Relaxed structures from a DFT study of XeF2 adsorbed on bare RuAl(110)

They can include metastable forms and reference structures, such as a clean host or a free molecule. Learned potentials proposed many of the starting structures, and made any amorphous part.

A slab (Al32F2Ru32Xe), relaxed in r2SCAN+rVV10 with the first 32 atoms held:
67
Lattice="11.9071 0 0 -5.9535 8.4196 0 0 0 27" pbc="T T F"
Al 1.488 0 5
Al 4.465 0 5
Al 7.442 0 5
Al 10.419 0 5
Ru 0 2.105 5
Ru 2.977 2.105 5
Ru 5.954 2.105 5
Ru 8.93 2.105 5
Al -1.488 4.21 5
Al 1.488 4.21 5
Al 4.465 4.21 5
Al 7.442 4.21 5
Ru -2.977 6.315 5
Ru 0 6.315 5
Ru 2.977 6.315 5
Ru 5.954 6.315 5
Ru 0 0 7.105
Ru 2.977 0 7.105
Ru 5.954 0 7.105
Ru 8.93 0 7.105
Al -1.488 2.105 7.105
Al 1.488 2.105 7.105
Al 4.465 2.105 7.105
Al 7.442 2.105 7.105
Ru -2.977 4.21 7.105
Ru 0 4.21 7.105
Ru 2.977 4.21 7.105
Ru 5.954 4.21 7.105
Al -4.465 6.315 7.105
Al -1.488 6.315 7.105
Al 1.488 6.315 7.105
Al 4.465 6.315 7.105
Al 1.487 0.015 9.204
Al 7.449 0 9.186
Al 10.427 0.007 9.198
Ru 0 2.106 9.185
Ru 2.982 2.114 9.184
Ru 5.95 2.099 9.178
Ru 8.924 2.099 9.179
Al -1.505 4.205 9.199
Al 1.48 4.216 9.179
Al 4.488 4.211 9.19
Al 7.441 4.201 9.175
Ru -2.988 6.313 9.223
Ru -0.011 6.316 9.179
Ru 2.987 6.321 9.231
Ru 5.962 6.32 9.245
Al -1.488 8.416 9.169
Al 7.451 2.007 11.232
Al -1.539 2.178 11.242
Ru 2.983 4.13 11.247
Al 1.459 6.28 11.25
Ru 8.96 0.019 11.283
Ru -0.034 0.113 11.34
Ru 3.052 0.076 11.27
Al 1.489 2.116 11.266
Al 4.539 2.124 11.275
Ru 6.024 4.148 11.291
Ru 0.004 4.217 11.278
Ru 8.852 4.167 11.293
Al 4.485 6.246 11.329
Al -1.497 6.288 11.282
Al -4.46 6.527 11.321
Ru -0.014 8.374 11.273
F 7.399 5.497 12.759
F 3.638 6.74 12.808
Xe 0.02 0.004 14.297

A slab (Al32F2Ru32Xe), relaxed in r2SCAN+rVV10 with the first 32 atoms held:
67
Lattice="11.9071 0 0 -5.9535 8.4196 0 0 0 27" pbc="T T F"
Al 1.488 0 5
Al 4.465 0 5
Al 7.442 0 5
Al 10.419 0 5
Ru 0 2.105 5
Ru 2.977 2.105 5
Ru 5.954 2.105 5
Ru 8.93 2.105 5
Al -1.488 4.21 5
Al 1.488 4.21 5
Al 4.465 4.21 5
Al 7.442 4.21 5
Ru -2.977 6.315 5
Ru 0 6.315 5
Ru 2.977 6.315 5
Ru 5.954 6.315 5
Ru 0 0 7.105
Ru 2.977 0 7.105
Ru 5.954 0 7.105
Ru 8.93 0 7.105
Al -1.488 2.105 7.105
Al 1.488 2.105 7.105
Al 4.465 2.105 7.105
Al 7.442 2.105 7.105
Ru -2.977 4.21 7.105
Ru 0 4.21 7.105
Ru 2.977 4.21 7.105
Ru 5.954 4.21 7.105
Al -4.465 6.315 7.105
Al -1.488 6.315 7.105
Al 1.488 6.315 7.105
Al 4.465 6.315 7.105
Al 1.492 0 9.184
Al 4.46 0.001 9.188
Al 7.462 0.002 9.195
Al 10.414 0 9.213
Ru -0.005 2.095 9.203
Ru 2.98 2.108 9.193
Ru 5.942 2.1 9.175
Ru 8.94 2.111 9.239
Al -1.477 4.212 9.184
Al 1.481 4.21 9.174
Al 4.473 4.208 9.178
Al 7.435 4.211 9.17
Ru -2.973 6.312 9.192
Ru -0.011 6.324 9.177
Ru 2.988 6.31 9.239
Ru 5.949 6.323 9.198
Al 7.425 2.086 11.233
Al 1.476 6.322 11.236
Ru 0.031 0.006 11.308
Ru 2.98 -0.001 11.275
Al 1.483 2.111 11.269
Al 4.481 2.068 11.292
Al -1.465 2.174 11.335
Ru 2.986 4.132 11.252
Ru 0.017 4.243 11.28
Ru 5.968 4.174 11.276
Ru -2.993 4.291 11.253
Al -1.478 6.338 11.296
Al 4.5 6.261 11.329
Al 7.428 6.321 11.264
Ru 0.004 8.415 11.28
Ru 3.008 8.418 11.299
F 9.49 1.737 12.785
F 3.558 6.687 12.787
Xe -5.911 8.416 14.291

A slab (Al32F2Ru32Xe), relaxed in r2SCAN+rVV10 with the first 32 atoms held:
67
Lattice="11.9071 0 0 -5.9535 8.4196 0 0 0 27" pbc="T T F"
Al 1.488 0 5
Al 4.465 0 5
Al 7.442 0 5
Al 10.419 0 5
Ru 0 2.105 5
Ru 2.977 2.105 5
Ru 5.954 2.105 5
Ru 8.93 2.105 5
Al -1.488 4.21 5
Al 1.488 4.21 5
Al 4.465 4.21 5
Al 7.442 4.21 5
Ru -2.977 6.315 5
Ru 0 6.315 5
Ru 2.977 6.315 5
Ru 5.954 6.315 5
Ru 0 0 7.105
Ru 2.977 0 7.105
Ru 5.954 0 7.105
Ru 8.93 0 7.105
Al -1.488 2.105 7.105
Al 1.488 2.105 7.105
Al 4.465 2.105 7.105
Al 7.442 2.105 7.105
Ru -2.977 4.21 7.105
Ru 0 4.21 7.105
Ru 2.977 4.21 7.105
Ru 5.954 4.21 7.105
Al -4.465 6.315 7.105
Al -1.488 6.315 7.105
Al 1.488 6.315 7.105
Al 4.465 6.315 7.105
Al 1.476 0 9.247
Al 4.478 0 9.247
Al 7.427 0.001 9.196
Al 10.434 0 9.196
Ru -0.005 2.091 9.197
Ru 2.977 2.089 9.196
Ru 5.959 2.091 9.195
Ru 8.93 2.098 9.188
Al -1.49 4.214 9.174
Al 1.49 4.206 9.174
Al 4.465 4.205 9.174
Al 7.442 4.215 9.175
Ru -2.977 6.331 9.196
Ru 0.005 6.329 9.196
Ru 2.977 6.322 9.188
Ru 5.948 6.329 9.195
Ru 8.93 0.001 11.235
Al -1.502 2.129 11.271
Al 1.478 2.098 11.263
Al 4.478 2.097 11.261
Al 7.453 2.125 11.268
Ru -2.979 4.225 11.268
Ru 0 4.21 11.259
Ru 2.98 4.196 11.267
Ru 5.953 4.211 11.265
Al -1.478 6.324 11.262
Al 1.501 6.292 11.27
Al 4.454 6.297 11.268
Al 7.429 6.325 11.262
Ru 2.977 0.001 11.352
Ru 6.013 0 11.464
Ru 11.849 0.002 11.463
F 11.835 0.014 13.4
F 0.072 8.412 13.402
Xe 2.982 0.002 14.268

A slab (Al32F2Ru32Xe), relaxed in rev-vdW-DF2 with the first 32 atoms held:
67
Lattice="11.9714 0 0 -5.9857 8.465 0 0 0 27.1458" pbc="T T F"
Al 1.496 0 5.027
Al 4.489 0 5.027
Al 7.482 0 5.027
Al 10.475 0 5.027
Ru 0 2.116 5.027
Ru 2.993 2.116 5.027
Ru 5.986 2.116 5.027
Ru 8.978 2.116 5.027
Al -1.496 4.233 5.027
Al 1.496 4.233 5.027
Al 4.489 4.233 5.027
Al 7.482 4.233 5.027
Ru -2.993 6.349 5.027
Ru 0 6.349 5.027
Ru 2.993 6.349 5.027
Ru 5.986 6.349 5.027
Ru 0 0 7.143
Ru 2.993 0 7.143
Ru 5.986 0 7.143
Ru 8.978 0 7.143
Al -1.496 2.116 7.143
Al 1.496 2.116 7.143
Al 4.489 2.116 7.143
Al 7.482 2.116 7.143
Ru -2.993 4.233 7.143
Ru 0 4.233 7.143
Ru 2.993 4.233 7.143
Ru 5.986 4.233 7.143
Al -4.489 6.349 7.143
Al -1.496 6.349 7.143
Al 1.496 6.349 7.143
Al 4.489 6.349 7.143
Al 1.487 0 9.203
Al 4.494 0 9.232
Al 7.471 0.001 9.175
Ru 2.994 2.113 9.236
Ru 5.986 2.118 9.237
Al -1.503 4.242 9.203
Al 1.499 4.231 9.245
Al 4.495 4.223 9.204
Ru 0.002 6.348 9.24
Ru -2.989 6.352 9.236
Al 10.493 0.002 9.257
Ru -0.018 2.124 9.273
Ru 8.995 2.118 9.282
Al 7.482 4.236 9.263
Ru 3.008 6.346 9.272
Ru 5.965 6.346 9.28
Ru 2.935 0.013 11.299
Al 1.494 2.217 11.337
Al 7.447 2.22 11.344
Ru 3.079 4.162 11.303
Ru 5.879 4.18 11.332
Ru -2.885 4.294 11.327
Ru -0.083 4.297 11.301
Al 7.51 6.259 11.322
Ru 0.093 8.455 11.314
Ru 2.856 8.451 11.274
Ru 0.119 0.016 11.38
Al 4.508 2.002 11.359
Al 1.5 6.241 11.364
Al -1.502 6.464 11.362
Al 10.469 1.954 11.462
Al 4.484 6.519 11.462
F -1.777 2.822 12.976
F 4.701 5.6 12.96
Xe 0.231 0 14.356

A slab (Al32F2Ru32Xe), relaxed in vdW-DF2 with the first 32 atoms held:
67
Lattice="12.2309 0 0 -6.1155 8.6486 0 0 0 27.7344" pbc="T T F"
Al 1.528 0 5.136
Al 4.586 0 5.136
Al 7.644 0 5.136
Al 10.702 0 5.136
Ru 0 2.162 5.136
Ru 3.058 2.162 5.136
Ru 6.116 2.162 5.136
Ru 9.173 2.162 5.136
Al -1.529 4.324 5.136
Al 1.529 4.324 5.136
Al 4.586 4.324 5.136
Al 7.644 4.324 5.136
Ru -3.058 6.487 5.136
Ru 0 6.487 5.136
Ru 3.058 6.487 5.136
Ru 6.116 6.487 5.136
Ru 0 0 7.298
Ru 3.058 0 7.298
Ru 6.116 0 7.298
Ru 9.173 0 7.298
Al -1.528 2.162 7.298
Al 1.529 2.162 7.298
Al 4.586 2.162 7.298
Al 7.644 2.162 7.298
Ru -3.058 4.324 7.298
Ru 0 4.324 7.298
Ru 3.058 4.324 7.298
Ru 6.116 4.324 7.298
Al -4.586 6.487 7.298
Al -1.528 6.487 7.298
Al 1.529 6.487 7.298
Al 4.586 6.487 7.298
Al 1.527 0 9.385
Al 4.589 0 9.428
Al 7.634 -0.001 9.37
Al 10.713 0 9.442
Ru 3.058 2.158 9.431
Ru 6.116 2.16 9.431
Al -1.532 4.338 9.404
Al 1.529 4.324 9.444
Al 4.591 4.31 9.404
Ru -3.056 6.491 9.429
Ru 0.002 6.488 9.434
Ru -0.023 2.174 9.48
Ru 9.195 2.17 9.488
Al 7.644 4.325 9.456
Ru 3.08 6.475 9.48
Ru 6.091 6.477 9.487
Ru 2.911 8.643 11.523
Ru 0.14 0.006 11.573
Ru 2.988 0.014 11.552
Al 4.607 2.035 11.602
Al 1.525 2.274 11.581
Al 7.612 2.271 11.587
Ru 3.142 4.232 11.554
Ru 6.02 4.249 11.575
Ru -2.962 4.403 11.571
Ru -0.083 4.415 11.557
Al 1.533 6.372 11.598
Al 7.675 6.382 11.57
Al -1.541 6.614 11.604
Ru 0.089 8.636 11.562
Al 10.702 1.94 11.739
Al 4.576 6.71 11.739
F -1.646 2.837 13.25
F 4.706 5.805 13.246
Xe 0.282 0.002 15.135
